Relaxed structures: Im-3m Li(111) on I4/mcm Mo5Ge3(110)

5 cells of Li(111) on 3 of Mo5Ge3(110), with [10-1] along [001]; the film is strained by +0.8% and −2.0% in the plane and +0.4% along its normal. The learned potential PET-MAD placed the film on the substrate, for up to three pairs of terminations. DFT then relaxed up to 6 Å on each side of the interface, with the rest of the substrate held and the rest of the film rigid, and the same atoms of each slab alone.

The interface (Ge36Li60Mo60), relaxed in r2SCAN+rVV10:
156
Lattice="4.953 0 0 -2.4765 20.8561 0 0 0 38.4" pbc="T T F"
Ge 3.707 0 6.836
Ge 1.23 6.952 6.836
Ge -1.246 13.904 6.836
Ge 0.009 3.472 7.602
Ge 2.486 10.424 7.602
Ge 0.009 17.376 7.602
Mo 2.499 2.094 7.847
Mo 0.022 9.046 7.847
Mo 2.499 15.998 7.847
Mo 2.456 4.859 7.85
Mo -0.021 11.812 7.85
Mo 2.456 18.764 7.85
Mo 0.116 1.089 8.763
Mo -0.115 5.859 8.771
Mo 2.593 8.041 8.763
Mo 2.361 12.811 8.771
Mo 0.116 14.993 8.763
Mo -0.115 19.764 8.771
Mo 1.221 3.487 10.098
Mo 3.731 3.464 10.094
Mo 1.254 10.416 10.094
Mo 3.698 10.439 10.098
Mo -1.222 17.369 10.094
Mo 1.221 17.391 10.098
Ge 2.513 1.117 10.16
Ge 2.438 5.838 10.159
Ge 0.037 8.069 10.16
Ge -0.038 12.79 10.159
Ge 2.513 15.021 10.16
Ge 2.438 19.742 10.159
Mo 0.002 1.069 11.481
Mo -0.005 5.884 11.48
Mo 2.479 8.021 11.481
Mo 2.471 12.836 11.48
Mo 0.002 14.973 11.481
Mo -0.005 19.788 11.48
Mo 2.477 2.135 12.532
Ge 0 3.476 12.451
Mo 2.477 4.817 12.532
Mo 0 9.087 12.532
Ge 2.477 10.428 12.451
Mo 0 11.769 12.532
Mo 2.477 16.039 12.532
Ge 0 17.38 12.451
Mo 2.477 18.721 12.532
Ge 1.238 0 13.591
Ge 3.715 0 13.591
Ge 1.238 6.952 13.591
Ge 3.715 6.952 13.591
Ge -1.238 13.904 13.591
Ge 1.238 13.904 13.591
Mo 0 2.135 14.651
Ge 2.477 3.476 14.732
Mo 0 4.817 14.651
Mo 2.477 9.087 14.651
Ge 0 10.428 14.732
Mo 2.477 11.769 14.651
Mo 0 16.039 14.651
Ge 2.477 17.38 14.732
Mo 0 18.721 14.651
Mo 2.47 1.076 15.732
Mo 2.483 5.87 15.731
Mo -0.005 8.015 15.732
Mo 0.004 12.831 15.724
Mo 2.474 14.978 15.726
Mo 2.479 19.778 15.728
Ge -0.026 1.101 17.042
Mo -1.228 10.412 17.046
Mo 1.239 10.425 17.047
Mo 1.26 3.457 17.071
Mo 3.713 3.476 17.074
Ge 0.019 5.811 17.068
Ge 2.453 8.046 17.056
Ge 2.489 12.781 17.066
Ge -0.015 15.027 17.054
Mo -1.238 17.404 17.06
Mo 1.255 17.392 17.058
Ge 0.012 19.745 17.057
Mo 2.466 1.075 18.439
Mo -0.013 8.022 18.407
Mo -0.011 12.805 18.409
Mo 2.477 15.021 18.392
Mo 2.47 5.851 18.461
Mo 2.467 19.796 18.474
Mo 0.069 2.186 19.316
Mo 2.522 9.155 19.329
Mo 0.028 16.13 19.334
Mo 0.031 4.788 19.398
Ge 0.044 10.4 19.427
Mo 2.5 11.713 19.378
Mo 0.018 18.725 19.371
Ge 2.547 3.451 19.501
Ge 2.506 17.414 19.466
Ge 3.699 6.952 20.545
Ge 1.233 13.903 20.453
Li -1.221 14.013 20.632
Ge -1.247 20.826 20.577
Li 1.246 7.127 20.674
Li 3.72 0.175 20.767
Li -0.041 11.889 21.333
Li 2.331 15.923 21.408
Li 2.322 4.967 21.496
Li -0.206 9.052 21.532
Li 2.468 18.807 21.642
Li 2 2.098 21.651
Li 4.383 3.273 21.857
Li -0.082 17.344 21.905
Li 2.334 10.24 22.104
Li 2.383 12.866 22.465
Li -0.058 6.032 22.657
Li 0.234 14.668 22.835
Li -0.076 20.042 22.969
Li 2.632 7.598 23.182
Li 0.112 0.69 23.321
Li 0.06 11.801 24.038
Li 2.932 16.345 24.007
Li 0.871 3.6 24.07
Li 0.201 8.946 24.471
Li 3.115 4.989 24.669
Li 0.529 17.684 24.696
Li 2.855 13.566 24.912
Li 3.012 1.927 25.09
Li -2.042 19.207 25.335
Li 2.685 10.502 25.374
Li 0.584 6.383 25.649
Li 0.423 14.83 25.745
Li 0.437 3.621 26.769
Li 2.913 7.792 26.769
Li 0.437 11.963 26.769
Li 2.913 16.134 26.769
Li 0.437 20.305 26.769
Li 0.439 0.822 27.646
Li 2.916 4.993 27.646
Li 0.439 9.165 27.646
Li 2.916 13.336 27.646
Li 0.439 17.507 27.646
Li 2.915 2.2 28.779
Li 0.439 6.371 28.779
Li 2.915 10.542 28.779
Li 0.439 14.713 28.779
Li -2.038 18.884 28.779
Li 0.435 3.577 29.801
Li 2.911 7.748 29.801
Li 0.435 11.919 29.801
Li 2.911 16.09 29.801
Li 0.435 20.262 29.801
Li 0.435 0.776 30.469
Li 2.912 4.947 30.469
Li 0.435 9.118 30.469
Li 2.912 13.289 30.469
Li 0.435 17.46 30.469
Li 2.904 2.138 31.822
Li 0.427 6.309 31.822
Li 2.904 10.481 31.822
Li 0.427 14.652 31.822
Li -2.049 18.823 31.822

The strained slab of Im-3m Li(111) alone (Li60), relaxed in r2SCAN+rVV10:
60
Lattice="4.953 0 0 -2.4765 20.8561 0 0 0 25.6" pbc="T T F"
Li 0.478 3.757 7.21
Li 2.958 7.936 7.208
Li 0.481 12.12 7.204
Li 2.947 16.252 7.207
Li 0.474 20.477 7.208
Li 0.481 9.311 8.445
Li 0.469 17.651 8.435
Li 0.47 0.96 8.462
Li 2.953 5.129 8.451
Li 2.955 13.46 8.462
Li 0.477 6.507 9.146
Li 0.476 14.847 9.143
Li -2.006 19.013 9.146
Li 2.946 2.333 9.155
Li 2.956 10.665 9.152
Li 0.469 3.707 10.245
Li 2.951 7.87 10.243
Li 0.476 12.044 10.243
Li 2.948 16.212 10.24
Li 0.469 20.385 10.244
Li 0.468 0.897 11.318
Li 2.944 5.065 11.315
Li 0.473 9.233 11.312
Li 2.948 13.406 11.318
Li 0.47 17.575 11.306
Li 2.944 2.257 12.231
Li 0.467 6.427 12.23
Li 2.948 10.598 12.229
Li 0.469 14.768 12.229
Li -2.008 18.942 12.227
Li 0.465 3.623 13.325
Li 2.941 7.794 13.325
Li 0.465 11.965 13.325
Li 2.941 16.136 13.325
Li 0.465 20.308 13.325
Li 0.467 0.824 14.203
Li 2.944 4.995 14.203
Li 0.467 9.166 14.203
Li 2.944 13.338 14.203
Li 0.467 17.509 14.203
Li 2.943 2.202 15.335
Li 0.467 6.373 15.335
Li 2.943 10.544 15.335
Li 0.467 14.715 15.335
Li -2.01 18.887 15.335
Li 0.463 3.579 16.358
Li 2.939 7.75 16.358
Li 0.463 11.921 16.358
Li 2.939 16.093 16.358
Li 0.463 20.264 16.358
Li 0.463 0.778 17.026
Li 2.94 4.949 17.026
Li 0.463 9.12 17.026
Li 2.94 13.291 17.026
Li 0.463 17.462 17.026
Li 2.932 2.14 18.378
Li 0.455 6.311 18.378
Li 2.932 10.483 18.378
Li 0.455 14.654 18.378
Li -2.021 18.825 18.378

The interface (Ge36Li60Mo60), relaxed in r2SCAN+rVV10:
156
Lattice="4.953 0 0 -2.4765 20.8561 0 0 0 38.4" pbc="T T F"
Ge 0.007 3.475 6.965
Ge 2.484 10.427 6.965
Ge 0.007 17.379 6.965
Mo 2.48 2.276 7.245
Mo 2.482 4.679 7.246
Mo 0.003 9.228 7.245
Mo 0.006 11.631 7.246
Mo 2.48 16.18 7.245
Mo 2.482 18.583 7.246
Mo 0.002 1.153 8.142
Mo 0.003 5.801 8.146
Mo 2.479 8.105 8.142
Mo 2.479 12.754 8.146
Mo 0.002 15.057 8.142
Mo 0.003 19.706 8.146
Mo 1.224 3.477 9.427
Mo 3.724 3.475 9.428
Mo 1.247 10.427 9.428
Mo 3.701 10.429 9.427
Mo -1.229 17.379 9.428
Mo 1.224 17.381 9.427
Ge 2.473 1.099 9.454
Ge 2.476 5.855 9.455
Ge -0.004 8.051 9.454
Ge 0 12.807 9.455
Ge 2.472 15.003 9.454
Ge 2.476 19.759 9.455
Mo -0.002 1.083 10.785
Mo 0.001 5.869 10.784
Mo 2.474 8.035 10.785
Mo 2.477 12.821 10.784
Mo -0.002 14.987 10.785
Mo 0.001 19.773 10.784
Mo 2.477 2.139 11.835
Ge -0.001 3.477 11.788
Mo 2.477 4.812 11.836
Mo 0 9.091 11.835
Ge 2.475 10.429 11.788
Mo 0 11.764 11.836
Mo 2.477 16.043 11.835
Ge -0.001 17.381 11.788
Mo 2.477 18.716 11.836
Ge 1.238 0 12.911
Ge 3.715 0 12.911
Ge 1.238 6.952 12.911
Ge 3.715 6.952 12.911
Ge -1.238 13.904 12.911
Ge 1.238 13.904 12.911
Mo 0 2.135 13.97
Mo 0 4.817 13.97
Mo 2.477 9.087 13.97
Mo 2.477 11.769 13.97
Mo 0 16.039 13.97
Mo 0 18.721 13.97
Ge 2.477 3.476 14.052
Ge 0 10.428 14.052
Ge 2.477 17.38 14.052
Mo 2.476 1.056 15.046
Mo 2.478 5.893 15.041
Mo -0.001 8.011 15.046
Mo 2.475 14.961 15.042
Mo 2.478 19.797 15.043
Mo -0.001 12.846 15.051
Ge 0 1.135 16.373
Mo 1.252 3.473 16.378
Mo 3.704 3.473 16.378
Ge 0.002 5.813 16.381
Ge 2.477 8.088 16.372
Mo -1.228 10.431 16.386
Mo 1.222 10.43 16.385
Ge 2.473 12.768 16.38
Ge -0.002 15.04 16.381
Mo -1.248 17.381 16.376
Mo 1.247 17.381 16.376
Ge 0.001 19.717 16.381
Mo 2.477 1.083 17.724
Mo 2.481 5.858 17.711
Mo 0 8.044 17.728
Mo -0.004 12.82 17.738
Mo 2.474 14.996 17.722
Mo 2.479 19.774 17.725
Mo 0.004 2.173 18.72
Mo 0 4.75 18.737
Mo 2.473 9.139 18.713
Mo 2.468 11.727 18.733
Mo -0.002 16.111 18.731
Mo 0 18.668 18.739
Ge 2.478 3.477 18.773
Ge -0.01 10.433 18.797
Ge 2.476 17.385 18.752
Ge 1.251 6.924 19.835
Ge 3.713 6.941 19.837
Ge -1.244 13.929 19.86
Ge 1.23 13.945 19.855
Ge -1.24 20.851 19.86
Ge 1.249 20.851 19.856
Li 2.487 1.981 20.781
Li 0.051 8.908 20.828
Li 2.47 15.961 20.812
Li 2.478 18.814 20.794
Li 2.488 4.911 20.914
Li 0.039 11.94 20.867
Li 2.645 10.377 21.318
Li 0.024 3.332 21.381
Li 0.004 17.392 21.622
Li -0.002 5.985 21.829
Li 0.012 20.064 21.919
Li 2.502 7.653 21.995
Li 2.456 13.232 21.985
Li 0.017 0.724 22.103
Li -0.038 14.644 22.09
Li 0.489 10.39 23.223
Li 2.57 2.854 23.522
Li 2.533 19.064 23.665
Li 0.122 7.682 23.849
Li 2.462 16.133 23.834
Li 3.028 11.451 23.933
Li 0.117 4.337 24.334
Li 0.414 13 24.413
Li 2.593 0.041 24.534
Li 2.667 8.81 24.64
Li 2.604 5.821 24.896
Li 0.053 17.853 24.969
Li 0.136 1.506 25.263
Li 2.806 13.953 25.574
Li 0.193 9.971 25.875
Li 2.649 2.856 26.566
Li 0.173 7.027 26.566
Li 2.649 11.198 26.566
Li 0.173 15.37 26.566
Li -2.304 19.541 26.566
Li 2.652 0.057 27.443
Li 0.175 4.229 27.443
Li 2.652 8.4 27.443
Li 0.175 12.571 27.443
Li 2.652 16.742 27.443
Li 0.175 1.435 28.576
Li 2.651 5.606 28.576
Li 0.175 9.777 28.576
Li 2.651 13.949 28.576
Li 0.175 18.12 28.576
Li 2.647 2.812 29.598
Li 0.171 6.984 29.598
Li 2.647 11.155 29.598
Li 0.171 15.326 29.598
Li -2.305 19.497 29.598
Li 2.648 0.011 30.266
Li 0.171 4.182 30.266
Li 2.648 8.353 30.266
Li 0.171 12.525 30.266
Li 2.648 16.696 30.266
Li 0.163 1.374 31.619
Li 2.64 5.545 31.619
Li 0.163 9.716 31.619
Li 2.64 13.887 31.619
Li 0.163 18.058 31.619

The interface (Ge36Li60Mo60), relaxed in r2SCAN+rVV10:
156
Lattice="4.953 0 0 -2.4765 20.8561 0 0 0 38.4" pbc="T T F"
Ge 1.234 -0.001 6.845
Ge 3.71 6.951 6.845
Ge 1.234 13.903 6.845
Ge 3.71 0.004 6.85
Ge 1.233 6.955 6.85
Ge -1.243 13.908 6.85
Ge 0.006 3.475 7.811
Ge 2.482 10.427 7.811
Ge 0.006 17.379 7.811
Mo 2.476 2.094 7.966
Mo 2.477 4.859 7.966
Mo 0 9.046 7.966
Mo 0.001 11.811 7.966
Mo 2.476 15.998 7.966
Mo 2.477 18.763 7.966
Mo -0.002 1.11 8.948
Mo 2.475 8.062 8.948
Mo -0.002 15.014 8.948
Mo 0.002 5.843 8.954
Mo 2.478 12.795 8.954
Mo 0.002 19.747 8.954
Ge 2.473 1.118 10.312
Mo 1.224 3.477 10.288
Mo 3.725 3.475 10.286
Ge 2.478 5.837 10.312
Ge -0.003 8.07 10.312
Mo 1.249 10.427 10.286
Mo 3.701 10.429 10.288
Ge 0.001 12.789 10.312
Ge 2.473 15.022 10.312
Mo -1.228 17.379 10.286
Mo 1.224 17.381 10.288
Ge 2.478 19.741 10.312
Mo -0.002 1.07 11.665
Mo 0 5.882 11.663
Mo 2.475 8.022 11.665
Mo 2.476 12.834 11.663
Mo -0.002 14.974 11.665
Mo 0 19.786 11.663
Ge 0 3.476 12.625
Ge 2.477 10.428 12.625
Ge 0 17.38 12.625
Mo 2.477 2.135 12.706
Mo 2.477 4.817 12.706
Mo 0 9.087 12.706
Mo 0 11.769 12.706
Mo 2.477 16.039 12.706
Mo 2.477 18.721 12.706
Ge 1.238 0 13.765
Ge 3.715 0 13.765
Ge 1.238 6.952 13.765
Ge 3.715 6.952 13.765
Ge -1.238 13.904 13.765
Ge 1.238 13.904 13.765
Mo 0.008 2.135 14.821
Mo 0.01 4.821 14.829
Mo 2.476 9.084 14.812
Mo 2.468 11.783 14.848
Mo -0.004 16.026 14.844
Mo -0.001 18.723 14.824
Ge 2.484 3.475 14.896
Ge -0.006 10.431 14.89
Ge 2.474 17.377 14.898
Mo 2.485 1.078 15.909
Mo 2.493 5.869 15.912
Mo 0.002 8.018 15.908
Mo -0.018 12.84 15.937
Mo 2.46 14.981 15.929
Mo 2.484 19.782 15.909
Ge 0.018 1.149 17.199
Mo 1.263 3.476 17.242
Mo 3.702 3.474 17.237
Ge 0.034 5.803 17.224
Ge 2.483 8.069 17.194
Mo 1.205 10.416 17.221
Mo 3.715 10.42 17.222
Mo -1.269 17.391 17.239
Mo 1.237 17.386 17.236
Ge 0.021 19.728 17.203
Ge 2.453 12.792 17.266
Ge -0.03 15.048 17.26
Mo 2.493 1.043 18.546
Mo 0.001 7.985 18.524
Mo -0.026 12.805 18.509
Mo 2.489 19.847 18.526
Mo 2.531 5.88 18.554
Mo 2.454 15.03 18.568
Mo -0.047 2.212 19.494
Mo -0.007 4.734 19.525
Mo 2.412 9.11 19.473
Mo 2.43 11.556 19.475
Mo 0.002 16.138 19.544
Mo -0.083 18.676 19.492
Ge 2.427 3.427 19.71
Ge -0.076 10.376 19.707
Ge 2.396 17.51 19.681
Li 1.397 6.806 20.885
Li 1.441 20.525 20.945
Li 1.431 0.408 21.067
Li 3.959 7.546 21.081
Li 3.072 13.642 21.07
Li 0.443 12.496 21.211
Li 2.908 15.984 21.478
Li 3.088 5.015 21.598
Li 0.956 9.392 21.884
Li 3.342 2.172 22.005
Li 0.673 17.599 21.982
Li 0.759 3.423 22.107
Li 3.26 10.635 22.123
Li -1.698 18.742 22.059
Li 0.522 14.862 22.591
Li 0.335 5.939 23.188
Li 0.547 20.138 23.632
Li 2.795 7.705 23.651
Li 0.693 11.723 23.884
Li 0.542 1.047 23.996
Li 3.115 13.255 24.144
Li -1.806 16.182 24.056
Li 2.89 4.641 24.539
Li 0.348 8.88 24.671
Li 0.676 17.37 24.795
Li -1.899 18.985 25.352
Li 3.001 1.891 25.468
Li 2.974 10.433 25.512
Li 0.599 14.448 25.611
Li 0.515 6.167 25.898
Li 0.529 3.364 26.738
Li 3.005 7.535 26.738
Li 0.529 11.707 26.738
Li 3.005 15.878 26.738
Li 0.529 20.049 26.738
Li 0.531 0.566 27.616
Li 3.008 4.737 27.616
Li 0.531 8.908 27.616
Li 3.008 13.079 27.616
Li 0.531 17.25 27.616
Li 3.007 1.943 28.748
Li 0.531 6.114 28.748
Li 3.007 10.286 28.748
Li 0.531 14.457 28.748
Li -1.946 18.628 28.748
Li 0.527 3.32 29.77
Li 3.003 7.492 29.77
Li 0.527 11.663 29.77
Li 3.004 15.834 29.77
Li 0.527 20.005 29.77
Li 0.527 0.519 30.439
Li 3.004 4.69 30.439
Li 0.527 8.861 30.439
Li 3.004 13.033 30.439
Li 0.527 17.204 30.439
Li 2.996 1.882 31.791
Li 0.52 6.053 31.791
Li 2.996 10.224 31.791
Li 0.519 14.395 31.791
Li -1.957 18.567 31.791
